Relaxed structures from a DFT study of interstitial C near the interface of SiO2 on 4H-SiC(1-100)

They can include metastable forms and reference structures, such as a clean host or a free molecule. Learned potentials proposed many of the starting structures, and made any amorphous part.

A periodic cell (C161H8O138Si224), relaxed in HSE06:
531
Lattice="12.3112 10.0772 0 -12.3112 10.0772 0 -0.1149 0.7693 25.09" pbc="T T T"
Si -4.682 5.168 0.213
Si 4.532 5.282 0.188
C -4.543 7.073 0.214
C 7.767 7.07 0.207
C -7.702 7.191 0.173
C 4.611 7.196 0.168
H -9.271 10.027 0.188
H 3.04 10.029 0.189
Si -4.683 15.239 0.189
Si 4.528 15.355 0.187
Si 1.484 5.294 0.329
C 1.494 7.184 0.254
Si 1.481 15.373 0.333
C 1.493 17.262 0.255
Si -1.56 5.145 0.373
C -1.566 7.036 0.384
Si -1.558 15.224 0.367
C -1.566 17.116 0.38
Si 3.032 2.787 1.135
Si -9.251 7.762 1.144
Si -6.142 7.77 1.068
Si 3.061 7.763 1.143
Si 6.171 7.771 1.066
Si -6.211 12.768 1.149
Si 3.029 12.863 1.131
C -3.156 14.619 1.14
C -6.232 14.654 1.061
C 6.076 14.656 1.069
Si -0.011 2.649 1.174
Si -3.122 2.697 1.245
C -3.155 4.542 1.151
C -0.006 4.536 1.189
C 3.04 4.68 1.198
Si -3.093 7.757 1.215
Si -0.027 7.76 1.198
Si 9.216 7.755 1.211
C -9.263 9.63 1.212
C -0.072 9.638 1.212
C 3.048 9.631 1.212
C -6.139 9.653 1.176
C -3.114 9.653 1.198
C 6.173 9.655 1.177
C 9.196 9.653 1.197
Si -0.013 12.727 1.174
Si -3.122 12.774 1.241
Si 6.1 12.771 1.154
C -0.008 14.614 1.191
C 3.037 14.755 1.197
Si -0.028 17.838 1.197
C -0.072 19.717 1.211
C 1.535 2.088 2.042
Si -7.714 10.281 2.034
Si 4.598 10.281 2.033
C -7.756 12.179 2.014
C 1.533 12.165 2.041
C 4.553 12.18 2.013
C -1.563 2.081 2.085
Si -10.807 10.272 2.054
Si -4.642 10.267 2.103
Si -1.584 10.264 2.11
Si 1.504 10.272 2.054
Si 7.669 10.267 2.103
Si 10.727 10.263 2.109
C -4.675 12.163 2.078
C -1.565 12.158 2.084
C 7.637 12.164 2.081
Si -6.199 5.218 2.886
Si -3.127 5.213 2.93
Si 6.115 5.218 2.881
C -6.158 7.117 2.865
C 3.058 7.139 2.93
C 6.153 7.117 2.863
Si -3.128 15.289 2.923
C 3.057 17.216 2.93
Si -0.024 5.201 2.959
Si 3.05 5.252 2.959
C -3.099 7.108 2.963
C -0.022 7.102 2.955
Si -0.025 15.279 2.959
Si 3.048 15.329 2.958
C -3.1 17.185 2.96
C -0.022 17.179 2.954
Si -1.565 2.704 3.843
Si 1.518 2.708 3.823
C -4.664 4.595 3.811
C -1.579 4.592 3.826
C 4.59 4.602 3.812
Si -4.644 7.736 3.821
Si -1.559 7.733 3.846
Si 1.517 7.748 3.832
Si 7.667 7.736 3.819
Si -7.704 7.753 3.791
Si 4.608 7.753 3.79
C -10.807 9.636 3.83
C -7.712 9.642 3.813
C 1.503 9.636 3.831
C 4.599 9.641 3.813
Si -7.737 12.788 3.804
Si -4.657 12.784 3.835
Si -1.567 12.782 3.842
Si 1.516 12.785 3.821
Si 4.573 12.788 3.803
Si 7.655 12.784 3.837
C -4.664 14.672 3.808
C -1.581 14.669 3.823
C 1.515 14.674 3.849
C 4.588 14.678 3.813
Si -1.56 17.809 3.844
Si 1.516 17.825 3.832
C 1.516 4.597 3.85
C -4.639 9.624 3.856
C -1.572 9.621 3.864
C 7.672 9.624 3.856
C 10.74 9.621 3.863
Si -0.027 0.185 4.727
C -0.025 2.082 4.715
Si -9.26 10.263 4.703
Si -6.184 10.266 4.713
Si -3.105 10.26 4.74
Si -0.028 10.263 4.728
Si 3.051 10.262 4.703
Si 6.127 10.265 4.712
Si 9.207 10.26 4.739
C -9.263 12.159 4.704
C -6.196 12.159 4.695
C -3.109 12.157 4.721
C -0.027 12.159 4.713
C 3.047 12.158 4.702
C 6.114 12.158 4.694
C 9.204 12.157 4.721
Si -4.65 5.227 5.59
Si -1.572 5.226 5.602
Si 1.508 5.227 5.622
Si 4.591 5.228 5.587
C -7.711 7.125 5.577
C -4.641 7.119 5.595
C -1.562 7.116 5.616
C 1.514 7.121 5.614
C 4.6 7.125 5.576
C 7.67 7.118 5.594
Si -4.651 15.304 5.588
Si -1.573 15.303 5.599
Si 1.507 15.305 5.62
Si 4.59 15.306 5.587
C -1.563 17.193 5.615
C 1.513 17.199 5.613
Si -0.033 2.708 6.485
C -3.105 4.596 6.484
C -0.041 4.597 6.501
C 3.055 4.597 6.497
Si -6.176 7.747 6.475
Si -3.102 7.744 6.493
Si -0.029 7.743 6.506
Si 3.061 7.743 6.484
Si 6.135 7.746 6.474
C -9.262 9.632 6.481
C -6.178 9.634 6.483
C -3.097 9.632 6.507
C -0.029 9.631 6.501
C 3.048 9.631 6.481
C 6.133 9.633 6.482
C 9.215 9.633 6.506
Si -9.267 12.784 6.472
Si -6.186 12.783 6.46
Si -3.102 12.784 6.492
Si -0.034 12.785 6.484
Si 3.043 12.783 6.47
Si 6.125 12.782 6.458
Si 9.211 12.784 6.492
C -6.189 14.67 6.466
C -3.106 14.673 6.482
C -0.042 14.674 6.498
C 3.054 14.674 6.495
C 6.122 14.67 6.466
Si -3.102 17.822 6.492
Si -0.029 17.82 6.505
Si 3.06 17.82 6.484
C -0.028 19.708 6.499
C -7.721 12.156 7.326
C 4.589 12.156 7.323
C 7.664 12.158 7.35
C -1.559 2.089 7.395
C 1.498 2.081 7.356
Si -10.803 10.263 7.374
Si -7.72 10.262 7.353
Si -4.638 10.265 7.371
Si -1.559 10.267 7.396
Si 1.508 10.263 7.375
Si 4.59 10.261 7.352
Si 7.673 10.265 7.369
Si 10.753 10.268 7.395
C -4.647 12.158 7.352
C -1.56 12.166 7.394
C 1.498 12.157 7.354
C -6.166 7.118 8.242
C 6.146 7.118 8.243
Si -6.188 15.303 8.232
Si 6.123 15.304 8.231
Si -3.101 5.23 8.261
Si -0.049 5.227 8.282
Si 3.055 5.224 8.282
C -3.099 7.122 8.268
C -0.037 7.12 8.29
C 3.063 7.118 8.27
Si -3.102 15.307 8.26
Si -0.049 15.304 8.278
Si 3.055 15.301 8.278
C -3.1 17.199 8.267
C -0.037 17.197 8.288
C 3.062 17.196 8.269
Si 1.488 2.699 9.123
C -4.654 4.597 9.091
C 1.49 4.589 9.148
Si -7.688 7.734 9.137
Si 4.623 7.733 9.139
Si -4.635 7.75 9.147
Si 7.676 7.75 9.147
C -7.713 9.618 9.118
C -4.628 9.636 9.142
C 4.597 9.617 9.116
C 7.683 9.635 9.139
Si -7.716 12.784 9.076
Si -4.646 12.787 9.118
Si 1.488 12.775 9.12
Si 4.593 12.784 9.072
Si 7.664 12.787 9.115
C -4.654 14.674 9.093
C 1.491 14.665 9.141
Si -1.558 2.715 9.181
C -1.583 4.607 9.21
C 4.611 4.595 9.165
Si -1.58 7.749 9.183
Si 1.514 7.744 9.152
C -10.808 9.63 9.152
C -1.554 9.638 9.175
C 1.502 9.63 9.153
C 10.76 9.639 9.172
Si -1.559 12.791 9.18
C -1.583 14.683 9.205
C 4.609 14.672 9.161
Si -1.58 17.827 9.181
Si 1.514 17.821 9.15
C -9.257 12.125 9.905
C 3.053 12.124 9.902
C 6.11 12.149 9.947
Si -9.249 10.228 10.002
Si 3.061 10.228 10.002
Si -6.181 10.267 9.987
Si -3.092 10.276 10.044
Si 6.129 10.267 9.982
Si 9.219 10.277 10.037
C -6.2 12.15 9.953
C -3.114 12.158 10.014
C 9.196 12.159 10.011
C -0.013 2.098 10.102
Si -0.023 10.27 10.082
C -0.013 12.173 10.098
Si -0.02 20.348 10.08
Si -4.662 5.238 10.835
Si -4.661 15.314 10.838
Si 1.483 5.237 10.914
C -7.645 7.115 10.92
C -4.63 7.137 10.929
C 1.519 7.127 10.928
C 4.668 7.115 10.923
C 7.682 7.136 10.931
Si 1.485 15.312 10.904
C 1.518 17.203 10.927
Si 4.651 5.222 10.974
Si -1.594 5.259 11.016
C -1.601 7.153 10.989
Si -1.593 15.334 11.008
Si 4.649 15.299 10.969
C -1.602 17.229 10.988
Si -9.274 12.777 11.6
Si 3.036 12.777 11.597
C 3.036 4.588 11.734
C 6.139 9.683 11.746
Si -6.241 12.756 11.704
Si 6.067 12.757 11.696
C 3.035 14.665 11.728
C -3.193 4.569 11.775
Si 3.112 7.697 11.766
Si -6.136 7.808 11.819
Si -0.03 7.762 11.804
Si 6.176 7.81 11.821
C -9.234 9.57 11.783
C 3.077 9.57 11.784
C -6.171 9.681 11.751
C -3.087 9.699 11.835
C 9.225 9.7 11.826
Si -3.1 12.764 11.784
Si 9.21 12.769 11.779
C -3.189 14.643 11.774
C 6.207 14.628 11.841
Si -0.032 17.836 11.804
Si 3.112 17.775 11.763
Si -0.011 2.755 11.915
C -0.045 4.651 11.924
Si -3.138 7.823 11.867
C -0.019 9.626 11.881
Si -0.011 12.827 11.909
C -6.101 14.63 11.851
C -0.041 14.722 11.904
Si -3.138 17.901 11.867
C -0.014 19.702 11.877
C 1.616 2.053 12.644
Si -7.717 10.281 12.639
Si 4.594 10.283 12.637
Si 7.65 10.342 12.647
C 1.615 12.129 12.64
C -7.795 12.171 12.579
C -4.706 12.202 12.627
C 4.515 12.172 12.576
C 7.604 12.206 12.616
C -1.576 2.094 12.698
Si -10.737 10.223 12.681
Si 1.572 10.223 12.68
Si -4.662 10.334 12.663
C -1.573 12.167 12.702
Si -1.547 10.296 12.793
Si 10.767 10.301 12.775
O -3.62 4.943 13.129
O -3.609 15.026 13.126
O 3.286 6.924 13.217
O 3.285 17.002 13.214
O -0.077 7.1 13.302
O -0.089 17.165 13.301
Si 2.991 5.336 13.436
O -5.931 7.505 13.446
Si 2.99 15.414 13.43
O 6.382 7.516 13.451
O -3.345 7.569 13.497
Si -5.147 14.528 13.51
Si 7.15 14.523 13.502
O -3.346 17.658 13.499
Si 0.083 5.508 13.612
Si 0.086 15.568 13.586
H -1.644 2.479 13.724
H -1.637 12.559 13.725
O 2.123 2.532 13.923
O 2.12 12.607 13.919
O -4.989 12.917 13.865
O 7.313 12.912 13.856
H -7.678 9.831 14.044
H 4.635 9.833 14.042
Si -8.549 12.859 14.11
Si 3.759 12.859 14.107
O 1.568 5.25 14.179
O -10.566 9.719 14.212
O -4.706 9.726 14.176
O 1.731 9.716 14.211
O 7.608 9.748 14.164
O 1.565 15.33 14.171
O 4.007 4.405 14.309
Si -4.663 8.099 14.321
Si 7.65 8.124 14.317
O 3.996 14.482 14.308
O -1.484 9.858 14.377
O 10.846 9.857 14.351
O -5.696 5.114 14.834
O -0.909 5.099 14.817
O -0.912 15.094 14.76
O -5.631 15.2 14.864
O -8.123 12.166 15.478
O 4.183 12.167 15.476
Si 1.751 8.987 15.649
O 2.776 7.727 15.737
O 2.811 17.817 15.733
Si 1.783 19.078 15.656
O -4.678 7.815 15.911
O 7.641 7.886 15.918
O 0.23 8.493 15.923
Si -1.128 9.385 15.892
O 0.252 18.612 15.945
Si -1.095 19.52 15.874
Si -0.967 14.636 16.304
Si -0.942 4.684 16.38
O 5.04 6.398 16.415
O -1.213 13.041 16.377
Si -6.219 15.249 16.363
Si 6.115 15.226 16.366
O -1.249 3.098 16.453
O -7.221 6.401 16.473
O -2.375 8.648 16.574
O 9.96 8.732 16.573
O -10.001 10.088 16.745
O 2.273 10.078 16.74
Si -8.312 7.521 16.829
Si 3.972 7.522 16.82
O 11.558 10.707 16.797
O -0.773 10.6 16.879
Si -8.088 12.912 16.913
Si 4.193 12.914 16.911
O -6.787 13.847 16.931
O 5.481 13.859 16.951
O -2.263 15.311 16.977
O 3.003 3.87 17.128
O 0.487 4.931 17.141
O -2.152 5.434 17.124
O -7.665 9.013 17.086
O 4.616 9.017 17.07
O 2.949 13.927 17.113
O 0.415 14.936 17.127
O -4.852 5.226 17.207
Si -3.819 8.329 17.224
Si 8.498 8.454 17.21
O -4.952 15.474 17.305
Si -0.566 2.044 17.472
Si -0.576 12.044 17.481
O 0.987 2.427 17.692
Si -8.693 10.141 17.712
Si 3.585 10.14 17.701
O 0.966 12.451 17.736
Si 1.568 3.93 17.847
Si 1.523 13.97 17.848
O -8.096 11.637 17.915
O 4.177 11.636 17.91
Si -3.507 5.511 18.003
O -4.545 9.598 17.976
O 7.783 9.725 17.979
Si -3.517 15.349 17.994
O 3.267 7.103 18.22
O 3.248 17.188 18.209
O -3.653 7.117 18.318
C -3.461 17.138 18.564
O -1.21 2.168 18.935
O -1.258 12.228 18.926
O -3.518 14.098 19.017
O -3.452 4.376 19.169
O -9.088 9.596 19.186
O 3.196 9.594 19.176
O 1.819 4.323 19.389
O 1.77 14.405 19.38
Si -4.316 10.117 19.529
Si 7.998 10.264 19.533
Si -8.989 8.014 19.553
Si 3.346 8.021 19.556
O -2.733 9.745 19.637
O 9.589 9.98 19.686
O -3.226 17.461 19.706
O 7.819 11.913 19.81
O -4.497 11.744 19.885
O -7.532 7.725 20.174
O 4.824 7.784 20.151
Si -3.804 13.202 20.346
Si 8.542 13.338 20.333
O -0.608 8.151 20.36
O 2.054 17.716 20.447
O -0.621 18.297 20.366
Si -1.019 2.174 20.543
O 2.095 7.626 20.47
O -5.313 9.219 20.479
O 6.996 9.339 20.478
Si -1.037 12.228 20.531
Si -1.634 9.361 20.752
Si -1.66 19.5 20.77
Si 1.217 4.343 20.888
Si 1.174 14.436 20.882
O 0.196 3.106 21.046
O -0.764 10.707 21.023
O 0.155 13.187 21.034
O -2.41 2.793 21.077
O 0.417 5.748 21.068
Si 0.629 7.353 21.079
Si -6.239 8.008 21.09
Si 6.105 8.085 21.086
O 11.554 10.745 21.082
O -2.437 12.792 21.107
O 0.375 15.845 21.05
Si 0.592 17.455 21.07
O -5.424 6.621 21.273
O 6.9 6.68 21.289
O -4.503 14.273 21.396
O 7.789 14.248 21.475
O 2.446 4.15 21.96
O -2.615 8.976 21.969
O 9.674 9.003 21.977
O 2.405 14.24 21.953
Si -4.519 5.634 22.194
Si -4.509 15.724 22.169
O -3.092 6.436 22.361
O -3.082 16.506 22.405
O -6.842 8.321 22.547
O 5.475 8.376 22.536
O 0.635 7.906 22.584
O 0.63 17.98 22.585
Si -2.939 7.893 23.087
O -9.377 8.978 23.143
O 2.934 8.988 23.145
Si -2.941 17.982 23.086
Si 2.747 4.513 23.507
Si 2.73 14.594 23.501
Si -7.841 8.927 23.634
Si 4.471 8.947 23.635
O -4.991 5.46 23.745
Si 1.406 8.799 23.664
O -11.546 10.305 23.709
O 0.76 10.306 23.706
O -5 15.52 23.72
Si 1.404 18.873 23.663
O 4.093 5.424 23.771
O -7.332 10.485 23.753
O 4.964 10.508 23.767
O 4.082 15.5 23.768
O 1.461 5.422 23.923
O -4.31 8.239 23.931
O 7.998 8.254 23.93
O -1.817 10.947 23.916
O -4.66 10.978 23.883
O 7.648 10.986 23.883
O 10.494 10.954 23.919
O 1.45 15.505 23.925
H -1.611 15.574 24.049
H -1.629 5.5 24.052
O -1.666 8.109 24.07
O -1.667 18.201 24.069
Si -0.329 1.039 24.585
O 2.863 3.267 24.581
Si -0.33 11.116 24.587
Si -6.135 11.191 24.574
Si 6.175 11.201 24.577
Si -3.239 11.285 24.625
Si 9.071 11.288 24.624
O 2.851 13.348 24.575
O -0.089 2.655 24.787
O -0.094 12.732 24.787
O -6.352 12.798 24.764
O 5.962 12.808 24.767
O -3.228 12.904 24.832
O 9.083 12.908 24.835
